Relaxed point defects in Sr2Fe2OSe2F2 (I4/mmm)

Each is one defect in a periodic cell, named by the atoms that it adds and removes. Nearby atoms may have rearranged, and its site needn't be the most stable one. Unless it was free, the lattice is the bulk crystal's, which may come from another functional.

One interstitial He atom (F8Fe8HeO4Se8Sr8), relaxed in r2SCAN with the lattice free:
37
Lattice="0.0001 -8.1367 -0.0003 -8.1368 0.0001 -0.0007 6.1021 6.1017 -9.4871" pbc="T T T"
Se 4.08 4.03 -7.852
Se 0.041 -0.011 -7.707
Se 4.084 -0.012 -7.715
Se 0.04 4.034 -7.716
Sr -2.007 -2.057 -6.166
Sr 2.065 -2.058 -6.161
Sr -2.007 2.014 -6.162
Sr 2.065 2.014 -6.138
He -4.037 -4.088 -5.354
F 0.031 -2.05 -4.774
F -1.999 -0.02 -4.774
F 2.057 -0.025 -4.758
F 0.026 2.006 -4.759
F -1.959 -4.093 -4.727
F 2.021 -4.088 -4.709
F -4.042 -2.01 -4.726
F -4.037 1.97 -4.709
Sr 0.027 -4.09 -3.308
Sr -4.04 -0.024 -3.307
Sr 0.027 -0.023 -3.342
Sr -4.043 -4.094 -3.124
Se -1.987 -2.038 -1.874
Se -6.095 -6.145 -1.825
Se -1.989 -6.142 -1.829
Se -6.092 -2.04 -1.829
O -4.045 -4.095 -0.155
Fe -2 -4.093 -0.071
O 0.032 -4.096 -0.066
Fe -4.043 -2.051 -0.071
Fe 0.027 -2.055 -0.053
O -4.045 -0.018 -0.069
Fe -2.004 -0.024 -0.054
Fe -8.104 -6.128 -0.015
Fe -4.047 -6.131 -0.031
Fe -6.08 -4.097 -0.031
O -8.105 -0.019 -0.02
Fe -6.077 -0.018 -0.015

One interstitial N atom (F16Fe16NO8Se16Sr16, net moment 1 μB), relaxed in r2SCAN with the lattice free:
73
Lattice="2.0617 -6.0877 9.3516 -6.0877 2.0617 9.3516 -12.2115 -12.2114 18.6444" pbc="T T T"
F 0.004 -2.01 4.639
F -2.015 0.009 4.639
Sr -2.017 -2.012 6.067
Se -4.064 -4.06 7.513
Se 0.03 -3.995 7.576
Se -4 0.035 7.576
Fe 0.045 -6.08 9.326
Fe -2.033 -4.047 9.314
Fe -4.051 -2.028 9.314
Se -4.075 -4.07 11.097
Sr -6.097 -6.092 12.599
Sr -2.038 -6.072 12.65
Sr -6.076 -2.033 12.65
F -6.106 -8.171 13.945
F -8.176 -6.101 13.945
F -2.009 -8.116 14.014
F -8.121 -2.004 14.014
F -4.077 -6.092 14.068
F -6.097 -4.072 14.068
Sr -8.236 -8.231 15.227
Sr -4.058 -8.163 15.422
Sr -8.168 -4.053 15.422
Sr -4 -3.996 15.425
Se -6.399 -6.394 16.735
Se -10.161 -10.156 16.907
Se -6.129 -10.177 16.878
Se -10.182 -6.124 16.878
N -5.159 -5.154 17.337
Fe -4.053 -10.145 18.636
O -4.023 -8.111 18.564
Fe -10.15 -4.048 18.636
O -8.115 -4.018 18.564
Fe -10.119 -12.163 18.743
Fe -6.082 -12.185 18.663
Fe -12.168 -10.114 18.743
Fe -8.117 -10.122 18.69
Fe -10.127 -8.112 18.69
Fe -6.053 -7.972 18.712
Fe -12.19 -6.077 18.663
Fe -7.977 -6.049 18.712
Fe -4.023 -6.038 18.677
O -8.109 -12.197 18.755
O -12.202 -8.104 18.755
O -8.12 -8.115 18.774
O -12.046 -12.041 19.049
Se -10.081 -10.076 20.522
Se -6.029 -10.096 20.452
Se -6.059 -6.054 20.469
Se -10.101 -6.024 20.452
Sr -12.168 -12.163 21.818
Sr -8.123 -12.167 21.861
Sr -12.172 -8.118 21.861
Sr -8.106 -8.101 21.945
F -8.172 -14.248 23.241
F -14.253 -8.167 23.241
F -10.154 -12.183 23.297
F -12.188 -10.149 23.297
F -8.1 -10.147 23.347
F -10.152 -8.095 23.347
Sr -10.172 -14.211 24.699
Sr -14.216 -10.167 24.699
Sr -10.158 -10.153 24.728
Se -12.183 -12.178 26.233
O -14.224 -14.219 28.03
Fe -12.182 -14.206 28.004
Fe -14.211 -12.177 28.004
O -10.132 -10.127 27.997
Se -12.243 -16.29 29.786
Se -16.294 -12.238 29.786
Se -12.168 -12.163 29.803
Sr -14.242 -14.237 31.171
F -14.2 -16.244 32.649
F -16.249 -14.195 32.649

One interstitial H atom (F16Fe16HO8Se16Sr16, net moment 1 μB), relaxed in r2SCAN with the lattice free:
73
Lattice="2.0412 -6.1151 9.3762 -6.1151 2.0412 9.3762 -12.2442 -12.2442 18.7426" pbc="T T T"
Sr -2.023 -2.03 6.107
Se -4.065 -4.072 7.559
Se 0.014 -4.053 7.578
Se -4.046 0.007 7.578
O -2.06 -6.042 9.336
O -6.035 -2.067 9.336
Fe -2.018 -4.066 9.367
Fe -4.059 -2.025 9.367
Se -4.08 -4.087 11.161
Sr -6.08 -6.087 12.623
Sr -2.044 -6.096 12.681
Sr -6.089 -2.051 12.681
F -6.073 -8.158 14.002
F -8.151 -6.08 14.002
F -2.034 -8.145 14.077
F -4.078 -6.108 14.101
F -6.101 -4.085 14.101
F -8.138 -2.041 14.077
Sr -8.166 -8.173 15.202
Sr -4.072 -8.159 15.511
Sr -8.152 -4.079 15.511
Sr -4.057 -4.064 15.528
Se -10.152 -10.159 16.956
Se -6.17 -10.164 16.97
Se -10.157 -6.177 16.97
Se -6.169 -6.176 16.982
H -8.113 -8.12 17.811
Fe -4.067 -10.188 18.719
Fe -10.181 -4.074 18.719
Fe -8.156 -10.344 18.793
Fe -10.337 -8.163 18.793
O -8.202 -8.209 18.768
Fe -4.181 -6.096 18.757
Fe -6.089 -4.188 18.757
Fe -5.964 -7.986 18.863
Fe -7.979 -5.971 18.863
Se -10.189 -10.196 20.531
Se -6.109 -10.158 20.526
Se -10.151 -6.116 20.526
Se -6.092 -6.099 20.591
Sr -12.22 -12.227 22.033
Sr -8.171 -12.212 21.977
Sr -12.205 -8.178 21.977
Sr -8.152 -8.159 22.101
F -8.189 -14.282 23.341
F -14.275 -8.196 23.341
F -12.229 -14.275 23.428
F -14.268 -12.237 23.428
F -10.185 -12.225 23.438
F -12.218 -10.192 23.438
F -8.152 -10.206 23.458
F -10.199 -8.159 23.458
Sr -10.187 -14.277 24.83
Sr -14.27 -10.194 24.83
Sr -10.192 -10.199 24.884
Se -12.232 -12.239 26.337
Fe -10.23 -16.349 28.095
Fe -12.246 -14.28 28.135
Fe -14.273 -12.253 28.135
Fe -10.206 -12.215 28.118
Fe -16.342 -10.237 28.095
Fe -12.208 -10.214 28.118
O -10.182 -10.189 28.086
O -14.268 -14.275 28.164
O -10.241 -14.264 28.162
O -14.257 -10.248 28.162
Se -12.223 -16.349 29.9
Se -16.342 -12.23 29.9
Se -12.212 -12.219 29.93
Sr -14.299 -14.306 31.319
F -14.281 -16.304 32.813
F -16.297 -14.288 32.813
O -16.285 -16.292 37.405

One interstitial Cl atom (ClF16Fe16O8Se16Sr16, net moment 1 μB), relaxed in r2SCAN with the lattice free:
73
Lattice="2.0299 -6.2064 9.4569 -6.0716 2.0917 9.4681 -12.1394 -12.4092 18.9077" pbc="T T T"
F -2.033 -0.041 4.648
F -0.013 -2.049 4.692
Sr -2.029 -2.057 6.147
Se -4.039 -4.21 7.645
Se -4.089 0.076 7.646
Se 0.025 -4.073 7.652
Fe -2.055 -4.066 9.434
Fe -4.064 -2.056 9.402
O -2.037 -2.023 9.362
Fe -4.001 -6.219 9.506
Fe -0.021 -6.027 9.459
O -2.01 -6.138 9.592
O -5.977 -6.214 9.73
Se -4.03 -4 11.222
Sr -6.073 -5.949 12.478
Sr -2.061 -6.199 12.699
Sr -6.069 -2.005 12.768
Cl -6.053 -8.236 13.973
F -8.125 -6.108 14.091
F -4.028 -6.108 14.113
F -6.082 -4.054 14.089
F -2.019 -4.122 14.088
F -2.01 -8.257 14.174
F -8.1 -2.006 14.199
Sr -8.118 -4.095 15.497
Sr -4.03 -4.087 15.482
Sr -8.223 -8.283 15.706
Sr -3.925 -8.296 15.743
F -6.084 -8.334 16.816
Se -10.141 -10.412 17.092
Se -10.125 -6.146 17.113
Se -6.03 -10.953 17.176
Se -6.078 -5.701 17.157
O -8.098 -8.301 18.681
O -4.048 -8.266 18.707
Fe -8.03 -10.446 18.826
Fe -6.086 -8.057 18.79
Fe -4.082 -10.37 18.861
Fe -12.099 -10.328 18.913
Fe -10.081 -8.268 18.866
Fe -7.954 -6.229 18.886
Fe -4.202 -6.211 18.881
O -8.16 -12.496 19.043
Fe -10.153 -12.414 18.952
O -12.093 -8.292 18.977
O -12.174 -12.378 19.095
Se -6.09 -10.132 20.617
Se -9.981 -6.258 20.637
Se -10.038 -10.338 20.669
Se -6.086 -6.273 20.724
Sr -12.111 -8.458 21.991
Sr -12.136 -12.442 22.087
Sr -8.071 -12.42 22.105
Sr -8.118 -8.245 22.264
F -10.104 -12.457 23.535
F -12.136 -10.423 23.497
F -8.081 -10.353 23.538
F -8.097 -14.465 23.582
F -14.177 -8.306 23.627
F -10.107 -8.323 23.648
Sr -14.17 -10.379 24.919
Sr -10.1 -10.406 24.91
Sr -10.106 -14.474 25
Se -12.109 -12.487 26.514
Fe -12.101 -14.413 28.271
Fe -14.193 -12.378 28.334
Fe -12.055 -10.634 28.3
Fe -10.153 -12.394 28.377
Se -16.261 -12.455 30.123
Se -12.167 -12.424 30.138
Se -12.178 -16.511 30.152
Sr -14.142 -14.438 31.65
F -16.175 -14.417 33.074

One interstitial C atom (CF16Fe16O8Se16Sr16, net moment 2 μB), relaxed in r2SCAN with the lattice free:
73
Lattice="2.0358 -6.139 9.2579 -6.2101 2.1072 9.3201 -12.3783 -12.236 18.5788" pbc="T T T"
F -2.066 0.011 4.602
Sr -2.072 -2.027 6.021
Se -0.019 -4.071 7.502
Se -4.113 0.007 7.495
Se -4.112 -4.09 7.559
Fe -6.188 -3.998 9.301
Fe -2.074 -3.809 9.347
Fe -4.206 -2.016 9.306
Fe -4.4 -6.122 9.362
O -2.452 -5.754 9.818
Se -4.284 -3.929 11.146
Sr -2.097 -6.104 12.472
Sr -6.21 -6.11 12.553
Sr -6.227 -1.988 12.591
F -6.182 -8.194 13.895
F -2.062 -8.185 13.856
F -8.259 -6.115 13.945
F -4.12 -6.12 13.878
F -2.084 -4.063 13.881
F -6.215 -4.057 13.976
F -8.282 -1.994 13.971
Sr -8.242 -8.195 15.308
Sr -4.105 -8.198 15.274
Sr -4.118 -4.06 15.303
Sr -8.248 -4.072 15.373
Se -10.302 -10.207 16.746
Se -6.1 -6.209 16.665
Se -6.174 -10.232 16.757
Se -10.333 -6.087 16.828
Fe -8.195 -6.269 18.413
C -7.917 -4.393 18.361
Fe -6.041 -4.104 18.405
Fe -8.246 -10.223 18.525
O -8.281 -8.239 18.472
Fe -6.194 -8.074 18.528
O -4.168 -8.139 18.497
Fe -4.235 -6.112 18.528
Fe -12.337 -10.184 18.552
Fe -10.325 -8.175 18.559
Se -10.315 -10.199 20.327
Se -6.219 -10.182 20.319
Se -10.334 -6.125 20.336
Se -6.201 -6.108 20.287
Sr -12.372 -12.226 21.806
Sr -8.27 -12.236 21.797
Sr -8.276 -8.152 21.804
Sr -12.386 -8.129 21.818
F -12.391 -14.266 23.213
F -8.271 -14.286 23.185
F -10.324 -12.231 23.203
F -12.383 -10.184 23.213
F -8.271 -10.191 23.218
F -14.45 -8.122 23.219
F -10.318 -8.146 23.209
Sr -10.321 -14.281 24.606
Sr -14.445 -10.174 24.606
Sr -10.336 -10.18 24.609
Se -12.4 -12.221 26.067
O -10.331 -14.282 27.814
Fe -16.5 -10.157 27.845
O -18.485 -10.12 27.781
O -14.427 -14.154 27.896
Fe -12.359 -14.221 27.852
Fe -10.39 -12.256 27.852
Fe -14.474 -12.173 27.866
O -10.46 -10.196 27.876
O -14.466 -10.15 27.856
Fe -12.442 -10.141 27.864
Se -12.352 -16.317 29.588
Se -16.55 -12.178 29.636
Se -12.41 -12.201 29.65
Sr -14.483 -14.222 31.103
F -16.531 -14.214 32.535

One interstitial Al atom (AlF16Fe16O8Se16Sr16, net moment 1 μB), relaxed in r2SCAN with the lattice free:
73
Lattice="2.006 -6.1238 9.4058 -6.1676 1.9907 9.403 -12.4696 -12.3785 18.8176" pbc="T T T"
F -0.04 -2.024 4.666
F -2.091 -0.016 4.701
Sr -2.121 -2.014 6.107
Se -0.119 -4.03 7.247
Se -4.132 -4.156 7.606
Se -4.141 0.045 7.637
Fe -4.181 -6.036 9.412
Fe 0.319 -4.514 9.402
Fe -6.059 -4.143 9.406
Fe -2.276 -4.115 9.409
Fe -4.12 -2.222 9.399
Fe -6.045 -0.083 9.407
Se -4.138 -4.135 11.209
Sr -6.256 -6.211 12.645
Sr -2.173 -6.174 12.737
Sr -6.212 -2.107 12.698
F -6.25 -8.222 14.135
F -8.304 -6.23 14.067
F -4.213 -6.191 14.113
F -6.228 -4.171 14.058
F -2.137 -4.104 14.138
F -8.297 -2.107 14.083
F -4.158 -2.069 14.094
F -2.176 -8.207 14.157
Sr -8.316 -4.189 15.441
Sr -8.319 -8.251 15.526
Sr -4.189 -4.144 15.498
Sr -4.206 -8.234 15.567
Se -6.302 -6.25 16.885
Se -10.337 -10.35 16.959
Se -6.249 -10.287 17.023
Se -10.374 -6.227 16.996
Fe -6.236 -12.298 18.824
Fe -10.226 -12.201 18.81
Fe -8.393 -10.31 18.811
Fe -11.914 -10.124 18.802
Fe -10.261 -8.35 18.8
O -8.248 -8.259 18.785
Fe -6.215 -8.288 18.812
O -4.199 -8.183 18.788
Fe -8.567 -6.335 18.822
Fe -12.388 -6.239 18.812
Al -6.436 -4.848 18.839
O -12.407 -4.225 18.839
O -8.191 -4.374 18.857
O -4.695 -4.314 18.863
Se -6.258 -10.271 20.608
Se -10.387 -6.267 20.635
Se -10.343 -10.342 20.654
Se -6.318 -6.293 20.758
Sr -12.488 -12.388 22.089
Sr -8.332 -12.369 22.07
Sr -8.345 -8.27 22.129
Sr -12.44 -8.263 22.156
F -8.383 -14.373 23.538
F -10.414 -12.354 23.486
F -12.439 -10.342 23.523
F -8.368 -10.326 23.5
F -10.38 -8.286 23.547
F -14.514 -8.29 23.562
Sr -10.448 -14.363 24.915
Sr -14.493 -10.362 24.916
Sr -10.413 -10.339 24.953
Se -12.475 -12.385 26.403
O -14.519 -14.414 28.194
Fe -12.489 -14.365 28.209
O -10.431 -14.352 28.177
Fe -14.541 -12.407 28.219
O -14.399 -10.386 28.246
Se -16.604 -12.364 29.987
Se -12.468 -12.419 30.033
Se -12.594 -16.389 30.372
Sr -14.592 -14.395 31.544
